Relaxed point defects in YTaO4 (P2/c)

Each is one defect in a periodic cell, named by the atoms that it adds and removes. Nearby atoms may have rearranged, and its site needn't be the most stable one. Unless it was free, the lattice is the bulk crystal's, which may come from another functional.

Ru in place of one Ta atom (O96RuTa23Y24, charge +2, atomic moments summing to 0.9 μB), relaxed in r2SCAN:
144
Lattice="-6.3083 0 10.5438 -4.5188 10.9189 -5.2707 -4.5188 -10.9189 -5.2707" pbc="T T T"
O -7.926 3.159 -8.042
O -7.953 -2.376 -7.935
O -8.121 0.501 -7.413
Ta -6.922 -3.794 -6.583
Y -9.486 -1.267 -6.59
Ta -6.909 1.639 -6.576
O -5.735 5.89 -5.853
O -5.706 -4.995 -5.784
O -5.738 0.446 -5.792
O -10.855 0.467 -5.785
O -8.265 2.424 -5.375
O -8.253 -3.062 -5.304
O -5.886 3.063 -5.254
O -5.868 -7.856 -5.226
O -5.89 -2.379 -5.219
O -5.895 8.513 -5.24
O -8.395 -0.419 -4.767
O -8.4 5.031 -4.757
Y -4.714 -9.678 -3.977
Ta -7.219 -7.118 -3.955
Y -9.782 -4.175 -3.952
Ta -7.237 -1.647 -3.953
Y -9.783 1.297 -3.952
Ta -7.218 3.806 -3.974
Y -4.665 6.741 -3.96
Y -4.717 -4.116 -3.918
Y -4.665 1.273 -3.937
O -6.021 -5.898 -3.174
O -6.044 -0.442 -3.16
O -6.032 5.014 -3.178
O -6.045 10.466 -3.161
O -11.171 -0.419 -3.136
O -8.563 -2.373 -2.67
O -3.438 -2.374 -2.658
O -8.557 3.087 -2.706
O -3.44 3.066 -2.676
O -6.16 -8.504 -2.576
O -11.312 -3.062 -2.6
O -6.199 -3.051 -2.586
O -6.197 2.398 -2.608
O -6.181 7.852 -2.602
O -11.3 2.426 -2.527
O -8.708 -5 -2.112
O -3.602 -4.995 -2.138
O -8.709 0.466 -2.119
O -3.592 0.452 -2.118
O -8.697 5.926 -2.114
O -3.58 5.915 -2.116
Ta -7.518 -9.239 -1.31
Y -5.01 -6.683 -1.291
Ta -7.543 -3.777 -1.311
Ta -2.422 -3.788 -1.324
Y -10.079 -1.267 -1.314
Y -4.977 -1.262 -1.311
Ta -12.658 1.636 -1.328
Ta -7.528 1.68 -1.324
Ta -2.418 1.661 -1.32
Y -10.035 4.236 -1.343
Y -4.967 4.194 -1.322
Ta -7.503 7.142 -1.322
O -11.465 -5.004 -0.517
O -6.348 -4.993 -0.521
O -1.23 0.439 -0.537
O -11.443 0.502 -0.492
O -6.345 0.473 -0.521
O -6.337 5.919 -0.522
O -8.885 2.414 -0.058
O -8.849 -8.521 -0.025
O -8.865 -3.068 -0.031
O -3.748 -3.063 -0.04
O -11.611 -2.376 0.031
O -6.495 -2.378 0.045
O -3.727 2.395 -0.034
O -6.505 3.088 0.036
O -8.847 7.867 -0.048
O -6.483 8.546 0.037
O -6.489 -7.831 0.073
O -11.634 3.161 0.144
O -9.014 -5.906 0.546
O -14.12 -0.455 0.512
O -9.001 -0.454 0.528
O -3.888 -0.442 0.519
O -9.025 5.021 0.541
O -3.876 5.014 0.517
Ta -7.828 -7.113 1.342
Y -10.381 -4.177 1.327
Y -5.264 -4.16 1.318
Ta -12.936 -1.664 1.32
Ta -7.813 -1.665 1.33
Ta -2.714 -1.664 1.308
Y -10.332 1.241 1.344
Y -5.264 1.283 1.319
Ru -12.935 3.734 1.321
Ta -7.827 3.8 1.321
Y -10.33 6.803 1.286
Ta -7.809 9.272 1.32
O -11.758 -5.91 2.11
O -6.646 -5.887 2.124
O -11.753 -0.455 2.127
O -6.639 -0.442 2.119
O -11.85 4.913 2.077
O -6.651 5.014 2.121
O -9.161 -7.857 2.621
O -9.151 -2.406 2.607
O -4.032 -2.378 2.592
O -11.958 2.378 2.611
O -9.177 3.063 2.593
O -4.022 3.088 2.602
O -9.156 8.539 2.586
O -11.901 -3.076 2.679
O -6.779 -3.064 2.678
O -6.8 2.395 2.671
O -9.308 -10.475 3.157
O -9.312 -5.029 3.221
O -9.297 0.439 3.174
O -4.181 0.473 3.158
O -9.34 5.924 3.151
Y -10.724 -6.751 3.9
Y -5.55 -1.263 3.948
Ta -8.124 7.124 3.95
Ta -8.105 -3.788 3.961
Y -10.673 -1.304 3.951
Ta -8.109 1.662 3.957
Y -10.631 4.167 4.01
Y -5.56 4.194 3.959
Y -10.682 9.613 3.959
O -6.926 -4.996 4.776
O -6.935 0.451 4.755
O -9.456 2.393 5.229
O -9.453 7.842 5.232
O -9.392 -8.543 5.302
O -9.443 -3.119 5.266
O -7.089 -2.374 5.295
O -7.087 3.066 5.313
O -9.506 -6.01 5.838
O -9.605 -0.468 5.788
O -4.483 -0.442 5.797
O -9.596 5.009 5.8
Ta -8.418 -1.667 6.591
Y -5.863 1.272 6.573
Ta -8.418 3.784 6.59
O -7.23 -0.467 7.393
O -7.392 -3.118 7.917
O -7.38 2.393 7.952

Cu in place of one Y atom (CuO48Ta12Y11, charge -2), loosely relaxed in r2SCAN:
72
Lattice="5.7118 -5.4594 -5.2723 5.7118 5.4594 -5.2723 3.9223 0 10.5422" pbc="T T T"
O 9.768 -0.465 -8.344
Y 10.951 -1.242 -6.604
Ta 8.438 1.686 -6.608
O 9.607 0.467 -5.791
O 7.117 -2.97 -5.337
O 7.109 2.368 -5.3
O 9.509 -2.397 -5.229
O 12.051 -0.459 -4.762
O 6.921 -0.432 -4.705
Cu 5.568 -4.831 -3.964
Ta 8.094 -1.697 -3.954
Y 5.559 1.304 -3.957
Ta 8.155 3.792 -3.958
Y 10.688 1.27 -3.935
O 9.324 -0.472 -3.195
O 4.202 -0.429 -3.211
O 9.165 -3.131 -2.651
O 6.794 3.121 -2.667
O 4.003 -2.962 -2.571
O 4.016 2.375 -2.611
O 9.159 2.362 -2.592
O 6.943 -2.189 -2.473
O 6.607 -4.974 -2.168
O 6.588 0.525 -2.097
O 11.749 0.46 -2.093
Ta 7.78 -3.799 -1.365
Y 5.239 -1.274 -1.351
Y 10.351 -1.276 -1.341
Ta 2.683 1.687 -1.304
Ta 7.819 1.681 -1.314
O 3.892 0.46 -0.538
O 8.984 0.454 -0.522
O 14.15 0.484 -0.479
O 6.508 -3.13 0.005
O 8.865 -2.381 0.025
O 11.594 2.325 0.01
O 6.51 2.38 -0.007
O 8.857 3.095 0.023
O 3.777 -2.406 0.056
O 1.36 -0.47 0.424
O 6.336 -0.484 0.511
O 11.399 -0.481 0.511
Ta 7.522 -1.697 1.315
Ta 12.605 -1.666 1.317
Y 4.959 1.27 1.293
Y 10.085 1.27 1.336
Ta 7.522 3.794 1.314
O 3.646 -0.478 2.119
O 8.71 -0.484 2.118
O 8.706 5.001 2.117
O 8.54 -3.127 2.625
O 6.18 -2.382 2.603
O 11.272 -2.404 2.58
O 8.535 2.384 2.638
O 6.187 3.094 2.606
O 11.243 3.059 2.583
O 6.059 0.455 3.151
O 11.155 0.458 3.165
Ta 7.224 1.681 3.943
Ta 7.265 -3.799 3.992
Y 4.696 -1.277 3.97
Y 9.804 -1.275 3.978
Y 9.806 4.215 3.957
O 3.295 0.46 4.722
O 8.456 0.526 4.725
O 8.1 -2.188 5.101
O 5.889 2.36 5.226
O 8.252 3.123 5.296
O 5.72 -0.473 5.824
Ta 6.951 -1.698 6.583
Y 4.356 1.269 6.564
O 5.438 0.468 8.419

Cu in place of one Y atom (CuO48Ta12Y11, atomic moments summing to 1.9 μB), relaxed in r2SCAN:
72
Lattice="5.7118 -5.4594 -5.2723 5.7118 5.4594 -5.2723 3.9223 0 10.5422" pbc="T T T"
O 9.963 -0.496 -8.484
Ta 8.468 1.674 -6.652
Y 10.961 -1.283 -6.586
O 9.639 0.463 -5.833
O 9.421 -2.375 -5.255
O 7.115 2.39 -5.327
O 7.063 -3.152 -5.163
O 12.071 -0.446 -4.795
O 6.924 -0.458 -4.743
Cu 5.563 -4.684 -3.958
Y 5.56 1.303 -3.957
Ta 8.153 3.751 -3.955
Ta 8.089 -1.672 -3.926
Y 10.702 1.258 -3.947
O 4.2 -0.459 -3.172
O 9.335 -0.464 -3.189
O 4.06 -3.149 -2.748
O 6.797 3.103 -2.656
O 9.177 -3.113 -2.614
O 4.008 2.392 -2.586
O 9.137 2.38 -2.638
O 6.937 -2.184 -2.46
O 6.553 -4.89 -2.268
O 11.797 0.446 -2.095
O 6.597 0.514 -2.104
Ta 7.79 -3.775 -1.357
Y 5.268 -1.259 -1.324
Y 10.363 -1.272 -1.335
Ta 2.654 1.674 -1.262
Ta 7.806 1.686 -1.314
O 3.854 0.447 -0.513
O 9.008 0.471 -0.544
O 14.204 0.57 -0.375
O 6.502 -3.113 -0.004
O 3.759 -2.394 -0.003
O 8.858 -2.387 0.017
O 11.582 2.345 -0.028
O 6.481 2.386 -0.022
O 8.845 3.093 0.029
O 6.336 -0.469 0.525
O 11.446 -0.475 0.532
O 1.162 -0.496 0.57
Ta 7.522 -1.692 1.315
Ta 12.604 -1.708 1.313
Y 4.958 1.273 1.315
Y 10.086 1.273 1.314
Ta 7.523 3.807 1.315
O 3.599 -0.474 2.096
O 8.712 -0.47 2.103
O 8.688 5.013 2.153
O 8.543 -3.112 2.633
O 6.186 -2.387 2.611
O 11.285 -2.395 2.631
O 6.199 3.091 2.6
O 11.334 3.082 2.609
O 8.564 2.387 2.651
O 11.191 0.446 3.141
O 6.036 0.471 3.174
Ta 7.238 1.686 3.942
Y 9.799 4.174 3.943
Ta 7.256 -3.776 3.985
Y 4.683 -1.272 3.963
Y 9.779 -1.259 3.952
O 3.247 0.445 4.724
O 8.447 0.514 4.732
O 8.108 -2.182 5.087
O 5.909 2.378 5.268
O 8.248 3.105 5.284
O 5.71 -0.464 5.818
Ta 6.956 -1.674 6.555
Y 4.343 1.257 6.577
O 5.406 0.462 8.462

Cu in place of one Y atom (CuO48Ta12Y11, charge +2), loosely relaxed in r2SCAN:
72
Lattice="5.7118 -5.4594 -5.2723 5.7118 5.4594 -5.2723 3.9223 0 10.5422" pbc="T T T"
O 9.714 0.986 -8.42
O 9.656 -0.456 -8.229
Y 10.984 -1.286 -6.497
Ta 8.29 1.567 -6.472
O 9.635 0.494 -5.753
O 7.106 -2.955 -5.339
O 7.022 2.41 -5.284
O 9.491 -2.368 -5.19
O 12.109 -0.394 -4.773
O 6.992 -0.331 -4.766
Cu 5.648 -4.784 -4.007
Ta 8.085 -1.634 -3.951
Ta 8.19 3.798 -3.951
Y 5.539 1.31 -3.905
Y 10.731 1.276 -3.9
O 9.329 -0.433 -3.183
O 4.275 -0.542 -3.125
O 6.803 3.155 -2.662
O 9.153 -3.053 -2.584
O 9.152 2.441 -2.644
O 3.978 2.492 -2.598
O 6.857 -2.19 -2.54
O 6.528 -4.895 -2.335
O 11.83 0.442 -2.051
O 6.603 0.557 -2.075
Ta 7.747 -3.734 -1.376
Y 10.332 -1.271 -1.365
Ta 2.665 1.696 -1.293
Ta 7.826 1.736 -1.318
Y 5.331 -1.159 -1.217
O 9.009 0.488 -0.561
O 3.888 0.512 -0.513
O 14.277 0.512 -0.365
O 3.704 -2.364 -0.052
O 6.458 -3.046 -0.034
O 8.83 -2.383 0.039
O 6.504 2.446 -0.026
O 11.578 2.423 -0.017
O 8.873 3.098 0.045
O 1.25 -0.394 0.526
O 11.464 -0.436 0.517
O 6.364 -0.408 0.587
Ta 12.473 -1.804 1.238
Y 10.066 1.246 1.267
Y 4.964 1.348 1.326
Ta 7.546 3.829 1.319
Ta 7.521 -1.673 1.354
O 8.712 -0.463 2.132
O 3.618 -0.424 2.082
O 8.729 5.022 2.166
O 11.184 -2.459 2.523
O 6.187 -2.398 2.639
O 6.242 3.105 2.592
O 8.516 -3.111 2.689
O 8.656 2.413 2.693
O 11.86 2.983 2.692
O 11.054 0.449 3.174
O 6.063 0.495 3.165
Y 4.66 -1.236 3.927
Ta 7.276 1.685 3.926
Ta 7.257 -3.777 4.042
Y 9.778 -1.286 3.993
Y 9.808 4.227 3.959
O 3.183 0.464 4.694
O 8.365 0.465 4.824
O 8.173 -2.254 5.205
O 5.87 2.392 5.204
O 8.239 3.121 5.31
O 5.674 -0.373 5.771
Ta 6.938 -1.523 6.461
Y 4.272 1.281 6.576
O 5.48 0.422 8.411

Cu in place of one Y atom (CuO48Ta12Y11, charge +4), loosely relaxed in r2SCAN:
72
Lattice="5.7118 -5.4594 -5.2723 5.7118 5.4594 -5.2723 3.9223 0 10.5422" pbc="T T T"
Ta 8.352 1.59 -6.477
Y 10.984 -1.338 -6.449
O 9.572 0.377 -5.777
O 7.003 2.39 -5.287
O 7.162 -3.109 -5.223
O 9.392 -2.398 -5.219
Cu 5.724 -4.193 -5.019
O 6.936 -0.431 -4.801
O 12.065 -0.449 -4.721
Y 10.649 1.309 -3.959
Ta 8.054 3.859 -3.955
Ta 8.088 -1.608 -3.908
Y 5.535 1.237 -3.944
O 4.222 -0.548 -3.16
O 9.293 -0.396 -3.173
O 5.185 -4.415 -2.899
O 9.101 2.458 -2.634
O 3.987 2.623 -2.625
O 6.764 3.198 -2.636
O 9.217 -3.021 -2.549
O 6.901 -2.238 -2.517
O 4.264 -3.309 -2.446
O 11.737 0.395 -2.137
O 6.606 0.527 -2.12
O 6.25 -4.804 -1.986
Y 10.331 -1.268 -1.396
Ta 7.855 -3.622 -1.275
Y 5.291 -1.258 -1.258
Ta 2.743 1.672 -1.33
Ta 7.82 1.7 -1.324
O 3.931 0.483 -0.579
O 9.006 0.457 -0.565
O 13.979 0.256 -0.392
O 6.468 -3.017 0.022
O 3.665 -2.382 0.038
O 8.826 -2.403 0.03
O 6.461 2.421 -0.038
O 11.669 2.359 -0.035
O 8.862 3.042 0.064
O 11.495 -0.511 0.506
O 1.095 -0.352 0.497
O 6.333 -0.419 0.568
Ta 12.403 -1.97 1.139
Y 10.069 1.22 1.26
Y 4.95 1.289 1.336
Ta 7.509 3.767 1.327
Ta 7.462 -1.672 1.354
O 8.717 -0.486 2.106
O 3.482 -0.369 2.1
O 8.702 4.947 2.182
O 11.181 -2.505 2.529
O 6.245 3.027 2.632
O 8.504 -3.147 2.679
O 6.162 -2.409 2.652
O 8.634 2.299 2.685
O 11.607 3.051 2.681
O 11.205 0.405 3.101
O 6.018 0.413 3.161
Ta 7.174 -3.866 3.927
Y 4.605 -1.273 3.932
Y 9.783 -1.275 3.912
Ta 7.283 1.562 3.897
Y 9.792 4.08 3.939
O 3.142 0.424 4.706
O 8.342 0.293 4.784
O 5.83 2.258 5.232
O 8.457 -2.656 5.318
O 8.212 2.952 5.29
O 5.741 -0.543 5.827
Ta 6.988 -1.72 6.517
Y 4.257 1.153 6.629
O 5.416 0.46 8.495

Cu in place of one Y atom (CuO48Ta12Y11, charge -4), relaxed in r2SCAN:
72
Lattice="5.7118 -5.4594 -5.2723 5.7118 5.4594 -5.2723 3.9223 0 10.5422" pbc="T T T"
O 9.82 -0.598 -8.358
Ta 8.47 1.714 -6.662
Y 11.006 -1.24 -6.593
O 9.65 0.481 -5.851
O 7.132 -2.942 -5.363
O 7.134 2.361 -5.309
O 9.528 -2.406 -5.222
O 12.022 -0.457 -4.7
O 6.935 -0.45 -4.677
Ta 8.108 -1.717 -3.953
Y 5.59 1.261 -3.957
Y 10.683 1.303 -3.94
Ta 8.149 3.802 -3.946
O 4.269 -0.446 -3.288
O 9.322 -0.468 -3.206
O 9.198 -3.122 -2.652
O 6.781 3.091 -2.678
O 4.012 2.323 -2.609
O 9.156 2.349 -2.588
O 6.966 -2.217 -2.471
O 4.116 -2.701 -2.34
O 6.633 0.527 -2.084
O 11.692 0.478 -2.073
O 6.719 -5.084 -2.044
Ta 7.8 -3.802 -1.355
Y 10.357 -1.264 -1.361
Y 5.294 -1.195 -1.321
Ta 2.694 1.663 -1.285
Ta 7.857 1.702 -1.289
O 14.099 0.408 -0.588
O 3.928 0.468 -0.517
O 9.026 0.496 -0.488
O 11.322 2.487 -0.199
O 8.745 3.218 -0.086
O 6.543 -3.131 0.01
O 8.899 -2.354 0.014
O 6.487 2.371 0.006
O 3.802 -2.408 0.135
O 1.41 -0.467 0.406
O 11.414 -0.563 0.526
O 6.391 -0.468 0.553
Ta 12.61 -1.791 1.301
Ta 7.572 -1.719 1.333
Cu 13.371 1.045 1.253
Y 4.985 1.262 1.316
Ta 7.526 3.799 1.321
Y 10.244 1.255 1.372
O 3.651 -0.463 2.121
O 8.77 -0.506 2.111
O 8.744 4.962 2.112
O 8.518 -3.17 2.61
O 11.268 -2.469 2.562
O 6.172 -2.381 2.563
O 8.534 2.334 2.556
O 6.198 3.089 2.636
O 11.229 3.056 2.615
O 6.101 0.444 3.144
O 11.125 0.408 3.251
Ta 7.278 1.662 3.918
Ta 7.185 -3.746 4.044
Y 9.83 -1.282 3.974
Y 4.726 -1.23 3.994
Y 9.826 4.243 4.016
O 3.362 0.519 4.744
O 8.531 0.542 4.679
O 8.009 -2.045 4.929
O 5.928 2.313 5.225
O 8.281 3.07 5.285
O 5.735 -0.492 5.88
Ta 6.989 -1.826 6.585
Y 4.392 1.219 6.589
O 5.46 0.447 8.451

Cu in place of one Y atom (CuO48Ta12Y11, charge -3, atomic moments summing to 0.8 μB), loosely relaxed in r2SCAN:
72
Lattice="5.7118 -5.4594 -5.2723 5.7118 5.4594 -5.2723 3.9223 0 10.5422" pbc="T T T"
O 9.807 -0.543 -8.332
Y 10.992 -1.243 -6.586
Ta 8.429 1.688 -6.556
O 9.614 0.464 -5.775
O 7.112 -2.936 -5.37
O 7.095 2.361 -5.275
O 9.515 -2.415 -5.22
O 12.036 -0.454 -4.715
O 6.943 -0.429 -4.697
Ta 8.101 -1.714 -3.954
Y 5.567 1.266 -3.927
Y 10.703 1.283 -3.9
Ta 8.128 3.819 -3.936
O 4.272 -0.523 -3.239
O 9.323 -0.486 -3.185
O 9.18 -3.141 -2.652
O 6.771 3.085 -2.67
O 3.995 2.327 -2.62
O 9.144 2.346 -2.59
O 4.098 -3.009 -2.488
O 6.939 -2.236 -2.495
O 6.704 -5.087 -2.067
O 6.604 0.499 -2.072
O 11.729 0.461 -2.067
Ta 7.793 -3.819 -1.361
Y 5.27 -1.287 -1.325
Y 10.369 -1.266 -1.339
Ta 2.684 1.666 -1.29
Ta 7.828 1.683 -1.301
O 3.916 0.456 -0.538
O 8.998 0.465 -0.507
O 14.166 0.451 -0.54
O 11.379 2.43 -0.133
O 6.51 -3.125 -0.01
O 8.882 -2.372 0.025
O 6.489 2.381 -0.005
O 8.796 3.133 -0.011
O 3.753 -2.386 0.071
O 1.391 -0.466 0.404
O 6.358 -0.488 0.532
O 11.444 -0.466 0.526
Ta 7.55 -1.718 1.33
Ta 12.609 -1.713 1.313
Cu 13.976 1.22 1.26
Y 4.975 1.255 1.303
Y 10.114 1.278 1.337
Ta 7.524 3.802 1.328
O 3.655 -0.479 2.124
O 8.745 -0.483 2.102
O 8.736 4.977 2.121
O 8.518 -3.151 2.609
O 6.161 -2.398 2.568
O 11.264 -2.43 2.558
O 8.545 2.372 2.616
O 11.3 3.006 2.598
O 6.195 3.082 2.621
O 6.094 0.444 3.158
O 11.185 0.443 3.174
Ta 7.248 1.684 3.941
Y 4.716 -1.266 3.991
Y 9.829 -1.26 3.961
Y 9.824 4.23 3.989
Ta 7.222 -3.75 4.054
O 3.336 0.483 4.746
O 8.52 0.575 4.71
O 7.97 -1.969 4.861
O 5.899 2.363 5.222
O 8.257 3.122 5.291
O 5.723 -0.473 5.855
Ta 6.969 -1.767 6.532
Y 4.368 1.254 6.581
O 5.457 0.449 8.425

Cu in place of one Y atom (CuO48Ta12Y11, charge -1, atomic moments summing to 1 μB), loosely relaxed in r2SCAN:
72
Lattice="5.7118 -5.4594 -5.2723 5.7118 5.4594 -5.2723 3.9223 0 10.5422" pbc="T T T"
O 9.805 -0.452 -8.37
Y 10.939 -1.281 -6.579
Ta 8.447 1.675 -6.617
O 9.613 0.457 -5.794
O 7.11 -2.977 -5.329
O 7.107 2.394 -5.327
O 9.503 -2.411 -5.21
O 12.064 -0.456 -4.787
O 6.931 -0.42 -4.71
Cu 5.561 -4.883 -3.957
Y 5.561 1.31 -3.957
Ta 8.162 3.779 -3.957
Ta 8.092 -1.687 -3.949
Y 10.695 1.257 -3.932
O 9.334 -0.476 -3.189
O 4.193 -0.42 -3.205
O 6.792 3.122 -2.676
O 9.161 -3.133 -2.626
O 4.013 -2.977 -2.585
O 4.017 2.395 -2.586
O 9.15 2.372 -2.604
O 6.934 -2.196 -2.483
O 6.556 -4.938 -2.279
O 11.798 0.439 -2.086
O 6.587 0.522 -2.097
Ta 7.767 -3.805 -1.375
Y 5.24 -1.272 -1.35
Y 10.349 -1.289 -1.338
Ta 2.677 1.676 -1.298
Ta 7.818 1.676 -1.313
O 3.876 0.448 -0.527
O 8.99 0.452 -0.531
O 14.2 0.521 -0.364
O 6.501 -3.144 -0.011
O 8.852 -2.402 0.014
O 11.598 2.324 -0.016
O 6.504 2.38 -0.015
O 8.858 3.088 0.033
O 3.775 -2.412 0.058
O 1.317 -0.453 0.458
O 6.334 -0.496 0.518
O 11.417 -0.479 0.511
Ta 7.523 -1.705 1.315
Ta 12.596 -1.681 1.314
Y 4.959 1.268 1.3
Y 10.085 1.268 1.329
Ta 7.523 3.795 1.315
O 3.629 -0.478 2.118
O 8.713 -0.496 2.11
O 8.695 5.003 2.144
O 8.546 -3.143 2.64
O 6.193 -2.402 2.614
O 11.271 -2.412 2.571
O 8.542 2.381 2.645
O 11.254 3.047 2.566
O 6.187 3.086 2.595
O 11.169 0.447 3.155
O 6.054 0.453 3.16
Ta 7.227 1.676 3.942
Y 9.82 4.178 3.935
Ta 7.279 -3.805 4.003
Y 4.698 -1.288 3.966
Y 9.806 -1.273 3.978
O 3.247 0.439 4.716
O 8.457 0.522 4.725
O 8.11 -2.194 5.11
O 5.897 2.37 5.234
O 8.255 3.123 5.305
O 5.712 -0.476 5.818
Ta 6.954 -1.687 6.578
Y 4.35 1.257 6.562
O 5.433 0.457 8.424

Cu in place of one Y atom (CuO48Ta12Y11, charge +1, atomic moments summing to 1 μB), loosely relaxed in r2SCAN:
72
Lattice="5.7118 -5.4594 -5.2723 5.7118 5.4594 -5.2723 3.9223 0 10.5422" pbc="T T T"
O 9.987 -0.498 -8.504
Ta 8.474 1.663 -6.655
Y 10.95 -1.298 -6.589
O 9.646 0.453 -5.84
O 9.373 -2.368 -5.264
O 7.119 2.382 -5.329
O 7.067 -3.227 -5.095
O 6.915 -0.473 -4.753
O 12.072 -0.443 -4.814
Cu 5.578 -4.672 -3.973
Y 5.56 1.304 -3.956
Ta 8.163 3.735 -3.953
Ta 8.083 -1.657 -3.91
Y 10.705 1.251 -3.949
O 4.2 -0.455 -3.165
O 9.34 -0.46 -3.187
O 4.054 -3.175 -2.779
O 6.801 3.101 -2.65
O 9.178 -3.101 -2.602
O 4.007 2.397 -2.58
O 9.142 2.381 -2.634
O 6.927 -2.18 -2.453
O 6.533 -4.865 -2.332
O 11.826 0.442 -2.088
O 6.605 0.508 -2.109
Ta 7.79 -3.759 -1.361
Y 10.37 -1.268 -1.33
Y 5.266 -1.248 -1.315
Ta 2.647 1.66 -1.258
Ta 7.802 1.688 -1.312
O 3.862 0.452 -0.517
O 9.012 0.473 -0.549
O 14.24 0.598 -0.329
O 6.504 -3.112 -0.006
O 3.766 -2.407 -0.005
O 8.852 -2.394 0.009
O 6.468 2.391 -0.025
O 11.582 2.358 -0.041
O 8.841 3.092 0.036
O 6.331 -0.467 0.533
O 11.457 -0.468 0.537
O 1.158 -0.52 0.566
Ta 7.521 -1.689 1.312
Ta 12.6 -1.715 1.315
Y 4.957 1.271 1.324
Y 10.087 1.278 1.307
Ta 7.52 3.813 1.315
O 3.593 -0.472 2.092
O 8.71 -0.463 2.09
O 8.682 5.018 2.168
O 8.546 -3.103 2.636
O 6.195 -2.393 2.62
O 11.283 -2.401 2.645
O 6.199 3.093 2.596
O 11.36 3.087 2.613
O 8.57 2.392 2.654
O 11.188 0.449 3.138
O 6.029 0.475 3.182
Y 9.77 -1.239 3.933
Ta 7.239 1.692 3.943
Y 9.807 4.154 3.937
Ta 7.256 -3.756 3.987
Y 4.677 -1.271 3.964
O 3.22 0.44 4.718
O 8.438 0.512 4.735
O 8.12 -2.18 5.089
O 5.906 2.386 5.274
O 8.244 3.105 5.281
O 5.703 -0.461 5.82
Ta 6.961 -1.659 6.548
Y 4.339 1.252 6.576
O 5.397 0.456 8.467

Cu in place of one Y atom (CuO48Ta12Y11, charge +3, atomic moments summing to 1 μB), loosely relaxed in r2SCAN:
72
Lattice="5.7118 -5.4594 -5.2723 5.7118 5.4594 -5.2723 3.9223 0 10.5422" pbc="T T T"
Ta 8.347 1.575 -6.486
Y 10.997 -1.355 -6.436
O 9.575 0.359 -5.787
O 7.137 -3.013 -5.329
O 7.012 2.359 -5.283
O 9.454 -2.423 -5.18
Cu 5.718 -4.182 -4.934
O 6.931 -0.417 -4.779
O 12.074 -0.453 -4.713
Y 10.654 1.302 -3.956
Ta 8.07 3.833 -3.957
Ta 8.089 -1.628 -3.938
Y 5.539 1.245 -3.932
O 9.283 -0.407 -3.186
O 4.204 -0.529 -3.15
O 5.19 -4.434 -2.895
O 9.121 2.422 -2.614
O 3.975 2.655 -2.61
O 6.772 3.17 -2.628
O 9.218 -3.026 -2.547
O 6.901 -2.252 -2.535
O 4.269 -3.322 -2.446
O 11.703 0.428 -2.136
O 6.597 0.519 -2.104
O 6.277 -4.826 -1.985
Y 10.334 -1.256 -1.407
Ta 7.857 -3.621 -1.274
Y 5.282 -1.256 -1.266
Ta 2.725 1.686 -1.329
Ta 7.829 1.685 -1.317
O 3.917 0.487 -0.575
O 13.98 0.263 -0.475
O 8.999 0.434 -0.545
O 6.469 -3.019 0.017
O 3.679 -2.404 0.032
O 8.83 -2.406 0.031
O 11.616 2.347 -0.018
O 6.478 2.409 -0.025
O 8.862 3.033 0.056
O 11.494 -0.5 0.502
O 1.162 -0.407 0.505
O 6.33 -0.425 0.561
Ta 12.398 -1.958 1.139
Y 10.072 1.217 1.273
Y 4.945 1.284 1.327
Ta 7.522 3.761 1.331
Ta 7.46 -1.674 1.361
O 8.712 -0.493 2.119
O 3.512 -0.399 2.104
O 8.735 4.931 2.154
O 11.163 -2.511 2.502
O 6.156 -2.388 2.644
O 6.249 3.046 2.64
O 8.489 -3.156 2.677
O 8.633 2.306 2.683
O 11.605 3.028 2.683
O 11.211 0.374 3.101
O 6.031 0.424 3.157
Y 4.61 -1.287 3.928
Y 9.762 -1.3 3.945
Ta 7.284 1.577 3.9
Ta 7.177 -3.868 3.962
Y 9.801 4.111 3.96
O 3.139 0.421 4.699
O 8.367 0.34 4.784
O 5.83 2.272 5.225
O 8.334 -2.528 5.306
O 8.218 2.971 5.309
O 5.725 -0.51 5.792
Ta 6.961 -1.686 6.504
Y 4.254 1.163 6.63
O 5.44 0.449 8.47
